Relaxed structures from a DFT study of interstitial N at the 30° Shockley partial in Ge (Fd-3m)

They can include metastable forms and reference structures, such as a clean host or a free molecule. Learned potentials proposed many of the starting structures, and made any amorphous part.

The defect in the dipole's cell (Ge576N, charge -1), relaxed in r2SCAN:
577
Lattice="21.4749 -19.7064 0.976 20.3655 19.7064 -0.8394 0 0 16.0607" pbc="T T T"
Ge 12.513 9.449 -0.368
Ge 28.774 10.248 -0.273
Ge 14.832 10.328 -0.275
Ge 14.832 12.838 -0.3
Ge 17.224 6.152 -0.18
Ge 26.499 6.957 -0.185
Ge 19.524 9.423 -0.16
Ge 26.474 9.407 -0.195
Ge 21.947 2.859 -0.059
Ge 17.28 3.692 -0.104
Ge 24.251 3.681 -0.083
Ge 24.192 6.136 -0.138
Ge 19.547 6.964 -0.143
Ge 21.846 10.235 -0.149
Ge 21.853 12.694 -0.118
Ge 17.21 13.545 -0.142
Ge 24.17 13.512 -0.14
Ge 24.209 15.97 -0.072
Ge 17.32 16 -0.02
Ge 19.652 16.819 -0.002
Ge 15.201 0.407 0.067
Ge 22.048 0.403 0.056
Ge 26.892 -2.872 0.24
Ge 12.938 -0.429 0.152
Ge 12.969 -2.901 0.287
Ge 31.688 -3.572 0.424
Ge 10.748 -6.306 0.467
Ge 31.667 -6.07 0.499
Ge 10.742 -3.898 0.463
Ge 8.411 -7.027 0.59
Ge 6.145 -2.897 0.706
Ge 34.052 -2.783 0.938
Ge 6.211 -0.411 0.884
Ge 3.957 0.428 0.987
Ge 41.332 -0.417 1.142
Ge 39.061 0.443 1.224
Ge 4.239 2.887 1.21
Ge 6.608 3.689 1.283
Ge 6.652 6.157 1.365
Ge 34.285 -0.355 1.451
Ge 34.566 3.805 1.561
Ge 34.583 6.233 1.578
Ge 9.001 6.946 1.57
Ge 11.348 10.283 1.618
Ge 11.439 2.813 1.748
Ge 32.262 3.019 1.749
Ge 13.713 6.146 1.728
Ge 29.96 7.01 1.689
Ge 29.943 9.448 1.708
Ge 9.606 -0.655 1.797
Ge 13.758 3.678 1.821
Ge 27.67 6.148 1.812
Ge 16.034 6.99 1.795
Ge 16.014 9.467 1.753
Ge 18.354 10.248 1.839
Ge 25.317 10.223 1.822
Ge 25.315 12.674 1.848
Ge 18.461 2.862 1.925
Ge 25.424 2.862 1.926
Ge 20.774 3.682 1.935
Ge 27.719 3.692 1.865
Ge 20.715 6.139 1.874
Ge 23.03 6.953 1.869
Ge 23.004 9.408 1.855
Ge 18.365 12.71 1.87
Ge 20.699 13.52 1.898
Ge 30.109 -0.386 2.028
Ge 25.558 0.405 2.013
Ge 20.775 15.977 1.991
Ge 23.093 16.805 1.968
Ge 16.289 -0.419 2.128
Ge 23.256 -0.417 2.054
Ge 11.754 0.385 2.132
Ge 18.589 0.408 2.083
Ge 18.786 -16.795 2.229
Ge 21.106 -15.975 2.193
Ge 21.066 -3.688 2.201
Ge 16.418 -2.875 2.22
Ge 23.379 -2.872 2.2
Ge 21.148 -13.518 2.26
Ge 16.53 -12.678 2.327
Ge 23.472 -12.703 2.269
Ge 16.526 -10.231 2.345
Ge 23.484 -10.242 2.295
Ge 18.837 -9.415 2.299
Ge 25.813 -9.428 2.337
Ge 18.811 -6.961 2.281
Ge 25.8 -6.964 2.311
Ge 21.123 -6.144 2.264
Ge 14.127 -3.712 2.292
Ge 28.09 -3.675 2.294
Ge 14.171 -6.166 2.351
Ge 28.129 -6.141 2.384
Ge 9.585 -3.012 2.438
Ge 30.416 -2.819 2.363
Ge 32.249 0.668 2.399
Ge 30.495 -10.273 2.495
Ge 11.895 -9.461 2.471
Ge 11.881 -7.023 2.489
Ge 32.843 -6.935 2.543
Ge 7.257 -6.221 2.617
Ge 35.192 -6.14 2.747
Ge 7.28 -3.782 2.66
Ge 7.585 0.372 2.807
Ge 35.25 -3.678 2.881
Ge 37.622 -2.882 2.961
Ge 2.851 -0.428 2.993
Ge 0.574 0.42 3.066
Ge 37.908 -0.424 3.202
Ge 7.805 2.822 3.272
Ge 35.65 0.408 3.362
Ge 35.705 2.895 3.501
Ge 10.178 6.081 3.614
Ge 33.427 7.023 3.603
Ge 10.175 3.584 3.681
Ge 31.104 3.892 3.725
Ge 31.091 6.297 3.714
Ge 12.512 6.941 3.709
Ge 12.514 9.426 3.655
Ge 28.789 10.233 3.746
Ge 17.216 6.148 3.822
Ge 26.509 6.961 3.829
Ge 26.479 9.413 3.821
Ge 14.854 10.239 3.771
Ge 14.876 12.707 3.786
Ge 14.952 2.856 3.873
Ge 28.875 2.89 3.876
Ge 17.273 3.686 3.904
Ge 24.258 3.681 3.931
Ge 24.202 6.137 3.876
Ge 19.541 6.96 3.87
Ge 19.522 9.419 3.851
Ge 21.845 10.234 3.864
Ge 21.857 12.692 3.894
Ge 17.214 13.522 3.888
Ge 24.179 13.51 3.872
Ge 24.236 15.969 3.944
Ge 28.912 0.419 4.006
Ge 21.953 2.863 3.954
Ge 17.279 15.984 3.989
Ge 19.617 16.808 4.007
Ge 19.796 -0.41 4.082
Ge 26.645 -0.414 4.076
Ge 15.077 0.403 4.116
Ge 22.096 0.409 4.059
Ge 22.233 -16.814 4.191
Ge 24.57 -15.986 4.205
Ge 17.588 -3.693 4.228
Ge 24.557 -3.695 4.23
Ge 19.888 -2.867 4.194
Ge 12.77 -0.456 4.231
Ge 17.642 -15.971 4.258
Ge 17.674 -13.516 4.315
Ge 24.625 -13.525 4.279
Ge 19.99 -12.699 4.278
Ge 26.964 -12.714 4.339
Ge 19.994 -10.241 4.303
Ge 22.313 -9.425 4.299
Ge 15.343 -6.97 4.348
Ge 22.29 -6.966 4.28
Ge 24.611 -6.153 4.302
Ge 17.647 -6.147 4.289
Ge 12.972 -2.904 4.31
Ge 26.874 -2.864 4.262
Ge 26.987 -10.244 4.358
Ge 15.366 -9.419 4.363
Ge 29.332 -6.946 4.419
Ge 31.684 -3.597 4.446
Ge 13.065 -10.257 4.453
Ge 29.326 -9.43 4.474
Ge 10.7 -6.176 4.494
Ge 31.671 -6.092 4.514
Ge 10.685 -3.713 4.497
Ge 8.407 -7.025 4.609
Ge 6.194 -2.93 4.716
Ge 6.41 -0.463 4.831
Ge 34.072 -2.841 4.854
Ge 4.112 0.404 4.954
Ge 32.319 0.64 4.96
Ge 41.239 -0.427 5.188
Ge 4.262 2.874 5.216
Ge 34.453 -0.424 5.328
Ge 38.954 0.414 5.276
Ge 6.621 3.676 5.279
Ge 6.659 6.146 5.37
Ge 34.592 3.773 5.53
Ge 32.293 2.991 5.634
Ge 34.592 6.209 5.579
Ge 9.003 6.935 5.58
Ge 11.343 10.267 5.633
Ge 13.702 6.12 5.749
Ge 11.405 2.789 5.777
Ge 13.739 3.65 5.841
Ge 27.664 6.153 5.838
Ge 16.038 6.937 5.819
Ge 29.956 7.013 5.763
Ge 16.034 9.395 5.782
Ge 29.942 9.45 5.753
Ge 25.313 10.219 5.839
Ge 30.264 -0.367 5.938
Ge 18.462 2.872 5.938
Ge 20.776 3.685 5.949
Ge 27.711 3.698 5.882
Ge 20.714 6.141 5.888
Ge 23.029 6.953 5.881
Ge 23 9.407 5.87
Ge 18.358 10.23 5.857
Ge 18.378 12.693 5.89
Ge 25.307 12.669 5.87
Ge 20.706 13.514 5.912
Ge 25.416 2.865 5.951
Ge 20.763 15.973 5.994
Ge 23.09 16.804 5.97
Ge 16.326 -0.418 6.094
Ge 23.228 -0.417 6.103
Ge 18.615 0.416 6.065
Ge 25.521 0.41 6.083
Ge 18.76 -16.818 6.246
Ge 21.084 -15.986 6.213
Ge 21.051 -3.691 6.213
Ge 16.425 -2.875 6.229
Ge 23.356 -2.873 6.208
Ge 21.135 -13.526 6.278
Ge 16.531 -12.684 6.337
Ge 23.461 -12.704 6.286
Ge 23.479 -10.243 6.311
Ge 18.834 -9.419 6.315
Ge 18.806 -6.965 6.299
Ge 25.8 -6.963 6.324
Ge 21.116 -6.148 6.28
Ge 14.135 -3.713 6.315
Ge 28.093 -3.665 6.303
Ge 11.576 0.354 6.255
Ge 16.524 -10.235 6.359
Ge 25.809 -9.429 6.353
Ge 14.177 -6.167 6.361
Ge 28.131 -6.137 6.394
Ge 30.429 -2.809 6.373
Ge 30.491 -10.285 6.51
Ge 11.895 -9.463 6.464
Ge 11.885 -7.027 6.455
Ge 32.832 -6.954 6.565
Ge 7.248 -6.228 6.641
Ge 9.553 -3.003 6.59
Ge 7.26 -3.792 6.712
Ge 35.183 -6.174 6.758
Ge 35.229 -3.707 6.83
Ge 2.905 -0.428 6.945
Ge 7.397 0.408 6.932
Ge 37.585 -2.89 6.974
Ge 0.618 0.411 7.028
Ge 9.534 -0.651 7.263
Ge 37.734 -0.42 7.255
Ge 7.768 2.84 7.306
Ge 35.425 0.413 7.46
Ge 35.66 2.887 7.518
Ge 10.165 6.076 7.633
Ge 33.436 7.001 7.613
Ge 10.156 3.585 7.702
Ge 31.167 3.685 7.732
Ge 31.143 6.15 7.722
Ge 12.504 6.93 7.725
Ge 12.509 9.409 7.667
Ge 26.497 6.957 7.849
Ge 26.472 9.407 7.838
Ge 14.857 10.201 7.769
Ge 28.772 10.248 7.764
Ge 14.884 12.654 7.773
Ge 14.966 2.856 7.888
Ge 28.875 2.883 7.886
Ge 17.28 3.692 7.929
Ge 24.189 6.137 7.895
Ge 17.223 6.151 7.856
Ge 19.546 6.962 7.89
Ge 19.523 9.421 7.875
Ge 21.845 10.233 7.883
Ge 21.851 12.692 7.916
Ge 17.209 13.51 7.893
Ge 24.168 13.51 7.892
Ge 29.09 0.436 7.979
Ge 21.945 2.861 7.973
Ge 24.249 3.683 7.951
Ge 17.261 15.973 7.999
Ge 24.209 15.967 7.961
Ge 19.609 16.801 8.014
Ge 19.746 -0.413 8.11
Ge 26.772 -0.415 8.06
Ge 15.202 0.407 8.099
Ge 22.046 0.405 8.088
Ge 22.237 -16.823 8.196
Ge 24.574 -15.995 8.208
Ge 17.584 -3.692 8.247
Ge 24.533 -3.695 8.228
Ge 19.885 -2.869 8.214
Ge 12.938 -0.429 8.183
Ge 17.612 -15.991 8.274
Ge 17.66 -13.532 8.33
Ge 24.624 -13.534 8.286
Ge 19.977 -12.708 8.294
Ge 26.964 -12.73 8.347
Ge 19.989 -10.249 8.317
Ge 22.307 -9.43 8.314
Ge 22.287 -6.971 8.292
Ge 24.606 -6.156 8.311
Ge 17.637 -6.149 8.306
Ge 12.971 -2.9 8.32
Ge 26.842 -2.873 8.251
Ge 26.981 -10.259 8.37
Ge 15.359 -9.43 8.378
Ge 15.332 -6.979 8.366
Ge 29.317 -6.96 8.432
Ge 13.051 -10.256 8.467
Ge 29.317 -9.443 8.486
Ge 10.747 -6.304 8.501
Ge 31.651 -6.1 8.529
Ge 10.744 -3.898 8.497
Ge 31.652 -3.603 8.462
Ge 8.41 -7.027 8.624
Ge 6.145 -2.899 8.739
Ge 34.055 -2.896 8.815
Ge 6.208 -0.413 8.915
Ge 3.951 0.423 9.016
Ge 41.289 -0.433 9.157
Ge 39.001 0.401 9.226
Ge 4.234 2.88 9.241
Ge 6.602 3.68 9.312
Ge 6.643 6.145 9.395
Ge 34.284 -0.493 9.512
Ge 34.569 3.733 9.575
Ge 34.587 6.179 9.6
Ge 8.992 6.928 9.598
Ge 11.333 10.252 9.641
Ge 29.965 6.998 9.726
Ge 29.946 9.439 9.74
Ge 9.605 -0.655 9.829
Ge 11.437 2.811 9.78
Ge 32.269 2.935 9.78
Ge 13.711 6.141 9.765
Ge 27.671 6.147 9.845
Ge 16.038 6.971 9.847
Ge 16.021 9.438 9.82
Ge 13.757 3.674 9.855
Ge 27.72 3.692 9.903
Ge 20.713 6.139 9.909
Ge 23.028 6.954 9.903
Ge 23.002 9.409 9.889
Ge 18.354 10.245 9.878
Ge 25.315 10.224 9.855
Ge 18.366 12.708 9.912
Ge 25.314 12.674 9.88
Ge 20.697 13.52 9.932
Ge 25.558 0.404 10.048
Ge 18.46 2.866 9.962
Ge 25.425 2.861 9.959
Ge 20.773 3.682 9.969
Ge 20.752 15.979 10.011
Ge 23.076 16.805 9.992
Ge 23.256 -0.419 10.085
Ge 30.11 -0.424 10.075
Ge 18.588 0.411 10.117
Ge 21.082 -15.995 10.218
Ge 21.064 -3.691 10.232
Ge 23.376 -2.875 10.231
Ge 16.289 -0.418 10.161
Ge 11.753 0.384 10.164
Ge 18.761 -16.829 10.25
Ge 21.133 -13.536 10.288
Ge 23.458 -12.719 10.297
Ge 23.47 -10.258 10.323
Ge 18.833 -9.423 10.328
Ge 18.809 -6.968 10.31
Ge 25.775 -6.988 10.335
Ge 21.121 -6.148 10.293
Ge 14.13 -3.712 10.325
Ge 28.004 -3.709 10.281
Ge 16.421 -2.875 10.254
Ge 16.522 -12.694 10.354
Ge 16.522 -10.243 10.373
Ge 25.795 -9.45 10.365
Ge 14.171 -6.166 10.383
Ge 28.094 -6.172 10.405
Ge 30.295 -2.878 10.36
Ge 30.48 -10.297 10.524
Ge 11.897 -9.466 10.503
Ge 11.882 -7.026 10.52
Ge 9.584 -3.011 10.47
Ge 32.28 0.574 10.468
Ge 32.819 -6.98 10.571
Ge 7.255 -6.22 10.649
Ge 35.191 -6.25 10.73
Ge 7.28 -3.781 10.692
Ge 35.196 -3.824 10.796
Ge 7.584 0.373 10.837
Ge 37.549 -2.922 10.982
Ge 2.834 -0.428 11.017
Ge 0.548 0.41 11.083
Ge 37.894 -0.461 11.233
Ge 7.804 2.823 11.303
Ge 35.637 0.336 11.438
Ge 35.701 2.841 11.537
Ge 10.177 6.083 11.645
Ge 33.434 6.999 11.622
Ge 10.175 3.586 11.713
Ge 31.101 6.261 11.743
Ge 12.51 6.947 11.743
Ge 12.509 9.433 11.686
Ge 31.127 3.849 11.753
Ge 28.79 10.232 11.774
Ge 14.841 10.268 11.818
Ge 14.853 12.748 11.824
Ge 14.951 2.857 11.908
Ge 28.885 2.878 11.907
Ge 17.272 3.687 11.947
Ge 17.215 6.149 11.873
Ge 24.203 6.136 11.907
Ge 19.54 6.961 11.906
Ge 26.51 6.961 11.86
Ge 19.521 9.421 11.888
Ge 26.48 9.413 11.851
Ge 21.844 10.236 11.898
Ge 21.857 12.696 11.927
Ge 17.203 13.536 11.922
Ge 24.177 13.513 11.903
Ge 28.917 0.407 12.039
Ge 21.954 2.861 11.986
Ge 24.259 3.679 11.963
Ge 17.255 16.001 12.015
Ge 24.227 15.972 11.969
Ge 19.6 16.814 12.031
Ge 33.61 -2.502 12.056
Ge 19.797 -0.413 12.113
Ge 26.65 -0.425 12.106
Ge 15.076 0.404 12.149
Ge 22.097 0.406 12.09
Ge 22.218 -16.825 12.216
Ge 24.556 -15.999 12.233
Ge 19.894 -2.87 12.229
Ge 17.626 -15.986 12.28
Ge 17.668 -13.529 12.34
Ge 24.609 -13.542 12.308
Ge 19.983 -12.706 12.306
Ge 19.99 -10.247 12.332
Ge 22.309 -9.43 12.329
Ge 22.287 -6.971 12.311
Ge 17.648 -6.151 12.319
Ge 24.608 -6.16 12.332
Ge 17.593 -3.696 12.261
Ge 24.555 -3.7 12.264
Ge 12.972 -2.903 12.341
Ge 26.872 -2.878 12.29
Ge 12.77 -0.455 12.263
Ge 26.944 -12.739 12.368
Ge 26.959 -10.278 12.388
Ge 15.366 -9.426 12.391
Ge 15.344 -6.975 12.377
Ge 29.275 -7.015 12.438
Ge 31.521 -3.727 12.358
Ge 13.069 -10.275 12.477
Ge 29.288 -9.478 12.5
Ge 10.7 -6.176 12.523
Ge 31.586 -6.174 12.525
Ge 10.685 -3.713 12.527
Ge 8.407 -7.026 12.638
Ge 6.187 -2.927 12.743
Ge 6.406 -0.46 12.859
Ge 4.105 0.407 12.979
Ge 32.369 0.569 13.029
Ge 41.237 -0.422 13.223
Ge 4.26 2.876 13.243
Ge 38.957 0.428 13.294
Ge 6.621 3.68 13.309
Ge 6.661 6.151 13.4
Ge 34.558 -0.354 13.586
Ge 34.592 3.766 13.556
Ge 34.595 6.205 13.608
Ge 9.007 6.949 13.611
Ge 32.304 2.944 13.676
Ge 11.349 10.306 13.659
N 34.392 -2.213 13.753
Ge 11.406 2.794 13.81
Ge 13.701 6.131 13.784
Ge 29.96 7.007 13.781
Ge 16.019 9.437 13.829
Ge 29.945 9.445 13.777
Ge 13.739 3.658 13.875
Ge 27.716 3.694 13.908
Ge 20.717 6.139 13.919
Ge 27.667 6.149 13.865
Ge 16.03 6.966 13.863
Ge 23.031 6.953 13.912
Ge 23.002 9.408 13.9
Ge 18.354 10.243 13.89
Ge 25.314 10.221 13.869
Ge 18.373 12.706 13.919
Ge 25.308 12.671 13.899
Ge 20.704 13.521 13.943
Ge 30.278 -0.395 13.958
Ge 18.465 2.867 13.972
Ge 25.422 2.86 13.98
Ge 20.777 3.683 13.98
Ge 20.76 15.982 14.017
Ge 23.088 16.808 13.997
Ge 16.327 -0.42 14.125
Ge 23.23 -0.42 14.134
Ge 18.616 0.411 14.097
Ge 25.524 0.404 14.109
Ge 21.085 -15.981 14.24
Ge 18.76 -16.805 14.267
Ge 21.136 -13.522 14.308
Ge 23.46 -12.704 14.317
Ge 23.477 -10.242 14.342
Ge 18.837 -9.418 14.345
Ge 18.809 -6.964 14.33
Ge 21.121 -6.148 14.312
Ge 14.135 -3.715 14.345
Ge 21.063 -3.692 14.25
Ge 28.11 -3.674 14.335
Ge 16.426 -2.877 14.26
Ge 23.373 -2.876 14.25
Ge 11.576 0.358 14.286
Ge 16.533 -12.684 14.363
Ge 16.527 -10.235 14.389
Ge 25.807 -9.431 14.384
Ge 25.798 -6.965 14.357
Ge 14.178 -6.169 14.39
Ge 28.129 -6.147 14.421
Ge 30.453 -2.838 14.361
Ge 30.495 -10.268 14.538
Ge 11.898 -9.469 14.486
Ge 11.887 -7.032 14.481
Ge 32.822 -6.904 14.571
Ge 9.55 -3.001 14.617
Ge 7.248 -6.226 14.669
Ge 35.12 -5.928 14.699
Ge 7.256 -3.789 14.738
Ge 35.25 -3.355 14.944
Ge 37.66 -2.825 15.047
Ge 2.91 -0.424 14.975
Ge 7.397 0.413 14.961
Ge 0.628 0.421 15.055
Ge 9.533 -0.648 15.291
Ge 37.814 -0.367 15.328
Ge 7.77 2.847 15.336
Ge 35.547 0.569 15.591
Ge 35.69 3.004 15.583
Ge 33.434 7.012 15.636
Ge 10.159 3.598 15.734
Ge 31.165 3.701 15.743
Ge 10.172 6.094 15.663
Ge 31.141 6.162 15.748
Ge 12.509 6.959 15.756
Ge 14.966 2.856 15.917
Ge 28.881 2.881 15.912
Ge 29.091 0.429 15.983
Ge 19.749 -0.417 16.14
Ge 26.776 -0.417 16.087
Ge 22.242 -16.812 16.224
Ge 24.58 -15.987 16.237
Ge 19.887 -2.872 16.245
Ge 17.651 -15.949 16.309
Ge 24.631 -13.526 16.316
Ge 19.992 -12.689 16.326
Ge 19.999 -10.234 16.35
Ge 22.316 -9.419 16.347
Ge 22.297 -6.962 16.327
Ge 17.638 -6.149 16.336
Ge 24.618 -6.148 16.348
Ge 17.585 -3.693 16.278
Ge 24.567 -3.689 16.275
Ge 17.678 -13.5 16.362
Ge 26.971 -12.72 16.378
Ge 26.99 -10.247 16.401
Ge 15.361 -9.429 16.407
Ge 15.333 -6.978 16.396
Ge 13.05 -10.248 16.494
Ge 29.327 -9.425 16.518
Ge 29.331 -6.94 16.464
